Relaxed structures: Pnma FeB(110) on Pnnm Bi2O2S(011)

2 cells of FeB(110) on 1 of Bi2O2S(011), with [001] along [100]; the film is strained by +0.9% and −4.8% in the plane and +2.2% along its normal. The learned potential PET-MAD placed the film on the substrate, for up to three pairs of terminations. DFT then relaxed up to 6 Å on each side of the interface, with the rest of the substrate held and the rest of the film rigid, and the same atoms of each slab alone.

The interface (36 B, 28 Bi, 36 Fe, 28 O and 14 S atoms), relaxed in r2SCAN+rVV10:
142
Lattice="3.8705 0 0 0 12.5233 0 0 0 51.2" pbc="T T F"
Bi 1.623 3.752 6.84
Bi 0.309 10.02 6.838
O 3.711 2.484 6.968
O 2.091 8.745 6.961
S 0.035 5.553 8.008
S 1.916 11.811 8.005
O 1.766 2.826 8.779
O 0.169 9.087 8.776
Bi 3.677 1.646 8.979
Bi 2.125 7.905 8.971
Bi 1.602 4.603 10.41
Bi 0.339 10.862 10.409
O 3.691 3.263 10.663
O 2.115 9.522 10.664
S 1.966 0.337 11.646
S 3.84 6.598 11.648
O 1.712 3.803 12.512
O 0.223 10.064 12.512
Bi 3.556 2.601 12.898
Bi 2.25 8.863 12.898
Bi 1.621 5.611 13.944
Bi 0.315 11.873 13.944
O 3.647 4.41 14.331
O 2.159 10.671 14.331
S 1.935 1.563 15.247
S 0 7.824 15.247
O 1.712 4.978 16.163
O 0.223 11.239 16.163
Bi 3.556 3.776 16.549
Bi 2.25 10.037 16.549
Bi 0.315 0.524 17.596
Bi 1.621 6.786 17.596
O 3.647 5.584 17.982
O 2.159 11.846 17.982
S 1.935 2.737 18.898
S 0 8.999 18.898
O 1.712 6.152 19.814
O 0.223 12.414 19.814
Bi 3.556 4.95 20.201
Bi 2.25 11.212 20.201
Bi 0.315 1.699 21.247
Bi 1.621 7.961 21.247
O 2.159 0.497 21.634
O 3.647 6.759 21.634
S 1.935 3.912 22.549
S 0 10.174 22.549
O 0.223 1.065 23.465
O 1.712 7.327 23.465
Bi 3.556 6.125 23.852
Bi 2.25 12.387 23.852
Bi 0.315 2.874 24.898
Bi 1.621 9.136 24.898
O 2.159 1.672 25.285
O 3.647 7.934 25.285
S 1.784 5.22 26.192
S 0.077 11.207 26.227
O 1.691 8.414 27.062
O 0.177 2.364 27.171
Bi 3.612 7.223 27.383
Bi 2.204 1.064 27.52
Bi 1.38 10.199 28.478
O 3.619 8.953 28.908
O 2.136 2.681 29.06
Bi 0.206 3.719 29.054
S 0.106 0.057 29.426
S 2.166 5.611 30.894
O 0.123 2.779 31.145
Bi 2.362 1.24 31.266
Bi 2.483 8.344 31.551
O 0.597 10.912 31.665
B 1.486 4.915 32.477
B 1.592 11.186 32.502
Fe 3.449 5.679 32.941
Fe 0.431 3.147 33.032
Fe 3.371 11.86 33.073
Fe 0.519 9.394 33.308
B 2.365 3.862 33.506
B 2.448 10.105 33.627
B 0.474 1.116 33.791
B 0.506 7.396 33.808
Fe 2.391 1.817 34.173
Fe 2.423 8.041 34.239
Fe 1.478 5.64 34.518
Fe 1.487 11.914 34.589
B 3.411 0.136 34.929
B 3.423 6.361 34.917
B 1.459 3.528 35.006
B 1.473 9.803 35.09
Fe 3.409 4.264 35.405
Fe 3.406 10.556 35.477
Fe 0.468 1.825 35.846
Fe 0.474 8.085 35.855
B 2.414 2.533 36.167
B 2.423 8.8 36.214
B 0.467 5.986 36.387
B 0.464 12.268 36.411
Fe 2.4 0.455 36.773
Fe 2.402 6.702 36.77
Fe 1.472 4.244 37.102
Fe 1.478 10.518 37.131
B 3.403 4.966 37.497
B 3.404 11.239 37.516
B 1.498 2.196 37.673
B 1.498 8.458 37.673
Fe 3.416 2.896 38.05
Fe 3.416 9.157 38.05
Fe 0.467 0.458 38.423
Fe 0.467 6.72 38.423
B 2.385 1.157 38.8
B 2.385 7.419 38.8
B 0.449 4.636 38.988
B 0.449 10.898 38.988
Fe 2.402 5.335 39.365
Fe 2.402 11.597 39.365
Fe 1.481 2.897 39.738
Fe 1.481 9.159 39.738
B 3.433 3.596 40.115
B 3.433 9.858 40.115
B 1.498 0.814 40.303
B 1.498 7.075 40.303
Fe 3.416 1.513 40.679
Fe 3.416 7.775 40.679
Fe 0.467 5.337 41.053
Fe 0.467 11.599 41.053
B 2.385 6.036 41.43
B 2.385 12.298 41.43
B 0.449 3.253 41.617
B 0.449 9.515 41.617
Fe 2.402 3.952 41.994
Fe 2.402 10.214 41.994
Fe 1.481 1.515 42.368
Fe 1.481 7.776 42.368
B 3.433 2.214 42.744
B 3.433 8.476 42.744
B 1.498 5.693 42.932
B 1.498 11.954 42.932
Fe 3.416 0.13 43.309
Fe 3.416 6.392 43.309
Fe 0.467 3.954 43.682
Fe 0.467 10.216 43.682
B 2.385 4.653 44.059
B 2.385 10.915 44.059

The slab of Pnnm Bi2O2S(011) alone (28 Bi, 28 O and 14 S atoms), relaxed in r2SCAN+rVV10:
70
Lattice="3.8705 0 0 0 12.5233 0 0 0 38.4" pbc="T T F"
Bi 1.623 3.752 7.143
Bi 0.309 10.02 7.141
O 3.711 2.484 7.272
O 2.091 8.745 7.265
S 0.035 5.553 8.312
S 1.916 11.811 8.309
O 1.766 2.826 9.082
O 0.169 9.087 9.079
Bi 3.677 1.646 9.283
Bi 2.125 7.905 9.274
Bi 1.602 4.603 10.713
Bi 0.339 10.862 10.712
O 3.691 3.263 10.967
O 2.115 9.522 10.968
S 1.966 0.337 11.95
S 3.84 6.598 11.952
O 1.712 3.803 12.815
O 0.223 10.064 12.815
Bi 3.556 2.601 13.202
Bi 2.25 8.863 13.202
Bi 1.621 5.611 14.248
Bi 0.315 11.873 14.248
O 3.647 4.41 14.635
O 2.159 10.671 14.635
S 1.935 1.563 15.551
S 0 7.824 15.551
O 1.712 4.978 16.466
O 0.223 11.239 16.466
Bi 3.556 3.776 16.853
Bi 2.25 10.037 16.853
Bi 0.315 0.524 17.899
Bi 1.621 6.786 17.899
O 3.647 5.584 18.286
O 2.159 11.846 18.286
S 1.935 2.737 19.202
S 0 8.999 19.202
O 1.712 6.152 20.118
O 0.223 12.414 20.118
Bi 3.556 4.95 20.505
Bi 2.25 11.212 20.505
Bi 0.315 1.699 21.551
Bi 1.621 7.961 21.551
O 2.159 0.497 21.937
O 3.647 6.759 21.937
S 1.935 3.912 22.853
S 0 10.174 22.853
O 0.223 1.065 23.769
O 1.712 7.327 23.769
Bi 3.556 6.125 24.156
Bi 2.25 12.387 24.156
Bi 0.315 2.874 25.202
Bi 1.621 9.136 25.202
O 2.159 1.672 25.588
O 3.647 7.934 25.588
S 1.895 5.148 26.461
S 0.041 11.409 26.462
O 0.176 2.215 27.441
O 1.759 8.477 27.441
Bi 2.265 0.877 27.686
Bi 3.541 7.138 27.686
Bi 0.182 3.82 29.13
Bi 1.75 10.081 29.127
O 2.092 2.658 29.328
O 3.714 8.92 29.328
S 1.935 6.224 30.127
S 0.008 12.489 30.128
O 0.141 3 31.132
O 1.791 9.263 31.132
Bi 2.201 1.723 31.266
Bi 3.595 7.987 31.266

The strained slab of Pnma FeB(110) alone (36 B and 36 Fe atoms), relaxed in r2SCAN+rVV10:
72
Lattice="3.8705 0 0 0 12.5233 0 0 0 25.6" pbc="T T F"
B 1.172 4.699 7.161
B 1.172 10.961 7.161
Fe 3.183 5.421 7.52
Fe 3.183 11.683 7.52
Fe 0.227 2.994 7.9
Fe 0.227 9.256 7.9
B 2.179 3.664 8.036
B 2.179 9.926 8.036
B 0.241 0.968 8.298
B 0.241 7.23 8.298
Fe 2.167 1.655 8.774
Fe 2.167 7.917 8.774
Fe 1.25 5.496 9.103
Fe 1.25 11.757 9.103
B 3.186 6.236 9.471
B 3.186 12.498 9.471
B 1.244 3.395 9.631
B 1.244 9.656 9.631
Fe 3.166 4.144 10.036
Fe 3.166 10.405 10.036
Fe 0.24 1.663 10.407
Fe 0.24 7.925 10.407
B 2.189 2.387 10.758
B 2.189 8.648 10.758
B 0.231 5.848 10.951
B 0.231 12.11 10.951
Fe 2.168 0.296 11.339
Fe 2.168 6.558 11.339
Fe 1.239 4.101 11.68
Fe 1.239 10.363 11.68
B 3.169 4.827 12.073
B 3.169 11.088 12.073
B 1.264 2.041 12.236
B 1.264 8.303 12.236
Fe 3.182 2.74 12.613
Fe 3.182 9.002 12.613
Fe 0.233 0.302 12.987
Fe 0.233 6.564 12.987
B 2.151 1.002 13.364
B 2.151 7.263 13.364
B 0.216 4.481 13.551
B 0.216 10.742 13.551
Fe 2.168 5.18 13.928
Fe 2.168 11.441 13.928
Fe 1.247 2.742 14.302
Fe 1.247 9.004 14.302
B 3.2 3.441 14.678
B 3.2 9.703 14.678
B 1.264 0.658 14.866
B 1.264 6.92 14.866
Fe 3.182 1.357 15.243
Fe 3.182 7.619 15.243
Fe 0.233 5.181 15.616
Fe 0.233 11.443 15.616
B 2.151 5.881 15.993
B 2.151 12.142 15.993
B 0.216 3.098 16.18
B 0.216 9.36 16.18
Fe 2.168 3.797 16.557
Fe 2.168 10.059 16.557
Fe 1.247 1.359 16.931
Fe 1.247 7.621 16.931
B 3.2 2.058 17.308
B 3.2 8.32 17.308
B 1.264 5.537 17.495
B 1.264 11.799 17.495
Fe 3.182 6.236 17.872
Fe 3.182 12.498 17.872
Fe 0.233 3.799 18.245
Fe 0.233 10.06 18.245
B 2.151 4.498 18.622
B 2.151 10.76 18.622

The interface (36 B, 28 Bi, 36 Fe, 28 O and 14 S atoms), relaxed in r2SCAN+rVV10:
142
Lattice="3.8705 0 0 0 12.5233 0 0 0 50.4" pbc="T T F"
Bi 1.623 3.752 6.596
Bi 0.309 10.02 6.593
O 3.711 2.484 6.724
O 2.091 8.745 6.717
S 0.035 5.553 7.764
S 1.916 11.811 7.761
O 1.766 2.826 8.535
O 0.169 9.087 8.532
Bi 3.677 1.646 8.735
Bi 2.125 7.905 8.727
Bi 1.602 4.603 10.166
Bi 0.339 10.862 10.165
O 3.691 3.263 10.419
O 2.115 9.522 10.42
S 1.966 0.337 11.402
S 3.84 6.598 11.404
O 1.712 3.803 12.268
O 0.223 10.064 12.268
Bi 3.556 2.601 12.654
Bi 2.25 8.863 12.654
Bi 1.621 5.611 13.7
Bi 0.315 11.873 13.7
O 3.647 4.41 14.087
O 2.159 10.671 14.087
S 1.935 1.563 15.003
S 0 7.824 15.003
O 1.712 4.978 15.919
O 0.223 11.239 15.919
Bi 3.556 3.776 16.305
Bi 2.25 10.037 16.305
Bi 0.315 0.524 17.352
Bi 1.621 6.786 17.352
O 3.647 5.584 17.738
O 2.159 11.846 17.738
S 1.935 2.737 18.654
S 0 8.999 18.654
O 1.712 6.152 19.57
O 0.223 12.414 19.57
Bi 3.556 4.95 19.957
Bi 2.25 11.212 19.957
Bi 0.315 1.699 21.003
Bi 1.621 7.961 21.003
O 2.159 0.497 21.39
O 3.647 6.759 21.39
S 1.935 3.912 22.305
S 0 10.174 22.305
O 0.223 1.065 23.221
O 1.712 7.327 23.221
Bi 3.556 6.125 23.608
Bi 2.25 12.387 23.608
Bi 0.315 2.874 24.654
Bi 1.621 9.136 24.654
O 2.159 1.672 25.041
O 3.647 7.934 25.041
S 1.895 5.032 25.885
S 0.118 11.442 25.942
O 0.268 2.103 26.827
O 1.671 8.5 26.926
Bi 2.213 0.931 27.092
Bi 3.488 7.181 27.245
Bi 0.442 3.894 28.393
O 2.262 2.718 28.603
Bi 1.579 9.939 28.638
O 3.529 8.888 28.782
S 1.801 6.146 29.343
O 0.495 3.1 30.587
O 1.546 9.111 30.65
Bi 2.379 1.84 30.862
Bi 3.336 7.664 31.028
S 0.149 11.87 31.155
Fe 0.787 3.986 32.374
Fe 0.991 10.06 32.376
B 2.737 3.199 32.821
B 0.964 12.291 32.804
B 2.925 9.313 32.902
B 0.95 5.985 32.968
Fe 2.886 11.463 33.309
Fe 2.83 5.263 33.385
Fe 1.921 1.377 33.776
Fe 1.939 7.622 33.804
B 3.868 0.697 33.975
B 3.86 6.979 34.005
B 1.84 3.489 34.221
B 1.915 9.719 34.239
Fe 3.809 2.756 34.614
Fe 0.008 9.043 34.67
Fe 0.872 5.21 35.026
Fe 0.928 11.482 34.953
B 2.814 4.487 35.365
B 2.859 10.75 35.363
B 0.889 1.019 35.524
B 0.896 7.286 35.553
Fe 2.846 0.298 35.912
Fe 2.839 6.571 35.938
Fe 1.896 2.745 36.276
Fe 1.915 9.015 36.295
B 3.833 2.026 36.666
B 3.843 8.293 36.684
B 1.9 4.819 36.849
B 1.915 11.091 36.826
Fe 3.835 4.104 37.237
Fe 3.854 10.378 37.221
Fe 0.912 0.291 37.578
Fe 0.912 6.553 37.578
B 2.83 5.854 37.955
B 2.83 12.115 37.955
B 0.894 2.375 38.142
B 0.894 8.636 38.142
Fe 2.847 1.676 38.519
Fe 2.847 7.937 38.519
Fe 1.926 4.113 38.893
Fe 1.926 10.375 38.893
B 0.008 3.414 39.269
B 0.008 9.676 39.269
B 1.943 6.197 39.457
B 1.943 12.459 39.457
Fe 3.861 5.498 39.834
Fe 3.861 11.759 39.834
Fe 0.912 1.674 40.207
Fe 0.912 7.935 40.207
B 2.83 0.975 40.584
B 2.83 7.236 40.584
B 0.894 3.757 40.772
B 0.894 10.019 40.772
Fe 2.847 3.058 41.148
Fe 2.847 9.32 41.148
Fe 1.926 5.496 41.522
Fe 1.926 11.758 41.522
B 0.008 4.797 41.899
B 0.008 11.059 41.899
B 1.943 1.318 42.086
B 1.943 7.58 42.086
Fe 3.861 0.619 42.463
Fe 3.861 6.88 42.463
Fe 0.912 3.056 42.837
Fe 0.912 9.318 42.837
B 2.83 2.357 43.213
B 2.83 8.619 43.213
B 0.894 5.14 43.401
B 0.894 11.402 43.401
Fe 2.847 4.441 43.778
Fe 2.847 10.703 43.778

The strained slab of Pnma FeB(110) alone (36 B and 36 Fe atoms), relaxed in r2SCAN+rVV10:
72
Lattice="3.8705 0 0 0 12.5233 0 0 0 25.6" pbc="T T F"
Fe 0.867 3.947 7.298
Fe 0.867 10.208 7.298
B 2.828 3.223 7.54
B 2.828 9.484 7.54
B 0.943 5.932 7.696
B 0.943 12.194 7.696
Fe 2.843 5.242 8.161
Fe 2.843 11.503 8.161
Fe 1.949 1.435 8.428
Fe 1.949 7.697 8.428
B 0.011 0.711 8.694
B 0.011 6.972 8.694
B 1.901 3.476 8.999
B 1.901 9.738 8.999
Fe 3.844 2.736 9.369
Fe 3.844 8.998 9.369
Fe 0.886 5.194 9.784
Fe 0.886 11.455 9.784
B 2.833 4.48 10.146
B 2.833 10.742 10.146
B 0.896 1.021 10.269
B 0.896 7.282 10.269
Fe 2.841 0.313 10.651
Fe 2.841 6.574 10.651
Fe 1.909 2.749 11.028
Fe 1.909 9.011 11.028
B 3.842 2.023 11.419
B 3.842 8.285 11.419
B 1.908 4.83 11.605
B 1.908 11.092 11.605
Fe 3.842 4.109 11.997
Fe 3.842 10.37 11.997
Fe 0.908 0.299 12.329
Fe 0.908 6.56 12.329
B 2.826 5.861 12.706
B 2.826 12.123 12.706
B 0.891 2.382 12.894
B 0.891 8.644 12.894
Fe 2.843 1.683 13.271
Fe 2.843 7.945 13.271
Fe 1.922 4.121 13.644
Fe 1.922 10.383 13.644
B 0.004 3.422 14.021
B 0.004 9.684 14.021
B 1.939 6.205 14.209
B 1.939 12.466 14.209
Fe 3.857 5.505 14.585
Fe 3.857 11.767 14.585
Fe 0.908 1.681 14.959
Fe 0.908 7.943 14.959
B 2.826 0.982 15.335
B 2.826 7.244 15.335
B 0.891 3.765 15.523
B 0.891 10.027 15.523
Fe 2.843 3.066 15.9
Fe 2.843 9.328 15.9
Fe 1.922 5.503 16.273
Fe 1.922 11.765 16.273
B 0.004 4.804 16.65
B 0.004 11.066 16.65
B 1.939 1.325 16.838
B 1.939 7.587 16.838
Fe 3.857 0.626 17.215
Fe 3.857 6.888 17.215
Fe 0.908 3.064 17.588
Fe 0.908 9.326 17.588
B 2.826 2.365 17.965
B 2.826 8.627 17.965
B 0.891 5.148 18.152
B 0.891 11.409 18.152
Fe 2.843 4.449 18.529
Fe 2.843 10.71 18.529
